Relaxed structures: InAs0.9375P0.0625/In0.875Ga0.125As0.3125P0.6875 on InP(001)

Each layer is strained to the substrate's lattice, and an alloy is one quasirandom cell.

A superlattice of the two layers (As32Ga2In46P16), relaxed in r2SCAN:
96
Lattice="8.3226 0 0 0 8.3226 0 0 0 36.5238" pbc="T T T"
In 4.169 0.001 0.84
In 4.182 4.156 0.85
In 8.301 4.197 0.807
In 8.313 8.284 0.799
As 2.067 4.162 2.372
As 6.255 4.164 2.415
As 2.067 8.32 2.377
As 6.254 8.319 2.397
In 2.061 2.081 3.946
In 2.079 6.24 3.946
In 6.261 2.074 3.967
In 6.242 6.247 3.971
As 4.155 2.079 5.503
As 0.006 6.243 5.526
As 4.154 6.243 5.519
As 0.005 2.078 5.551
In 4.158 0.004 7.079
In 0.002 4.174 7.105
In 4.159 4.156 7.076
In 0.003 8.309 7.109
As 2.092 4.172 8.658
As 6.23 4.172 8.656
As 2.092 8.311 8.661
As 6.23 8.311 8.658
In 2.084 2.08 10.204
In 6.239 2.081 10.205
In 2.126 6.241 10.245
In 6.197 6.24 10.246
As 0.002 2.08 11.764
As 4.159 2.081 11.772
As 0.002 6.242 11.761
P 4.16 6.241 11.768
In 0.009 4.162 13.327
In 4.154 4.205 13.29
In 0.002 8.321 13.328
In 4.159 8.278 13.287
As 2.091 4.169 14.889
As 6.233 4.168 14.86
As 2.093 8.314 14.879
As 6.23 8.315 14.869
In 2.094 2.075 16.446
In 6.228 2.086 16.421
In 6.248 6.237 16.434
In 2.074 6.247 16.464
As 4.173 2.085 18.015
As 8.31 2.075 17.986
As 4.176 6.237 18.002
As 8.308 6.248 18.021
In 8.274 0.013 19.584
In 8.307 4.149 19.563
In 4.175 4.169 19.58
In 4.212 8.314 19.562
P 2.073 4.168 21.006
P 6.229 0.006 21.106
P 6.247 4.155 21.058
As 2.095 8.321 21.078
In 2.103 2.159 22.538
In 6.262 6.221 22.547
In 6.215 2.103 22.569
In 2.06 6.169 22.557
P 0.003 6.222 24.023
As 0.02 2.091 24.075
As 4.159 6.129 24.106
As 4.134 2.205 24.169
In 0.074 8.253 25.53
In 0.017 4.221 25.573
Ga 4.142 4.2 25.617
In 4.094 8.301 25.555
P 6.146 4.177 26.904
As 6.251 0.001 26.995
P 2.172 4.269 26.998
P 2.079 8.211 27.094
In 2.1 2.103 28.407
In 6.222 2.159 28.437
Ga 2.106 6.215 28.414
In 6.221 6.179 28.449
P 0.006 2.119 29.848
P 0.111 6.198 29.755
P 4.053 6.221 29.806
P 4.154 2.101 29.904
In 8.313 8.296 31.216
In 0.037 4.184 31.32
In 4.127 4.193 31.347
In 4.175 8.29 31.285
P 6.265 8.287 32.733
P 2.07 4.176 32.834
P 6.254 4.193 32.756
As 2.06 8.31 32.799
In 6.248 2.074 34.177
In 2.077 2.115 34.295
In 2.034 6.21 34.342
In 6.287 6.245 34.264
As 4.196 2.083 35.796
As 8.289 2.083 35.804
As 4.182 6.236 35.813
P 8.299 6.236 35.821
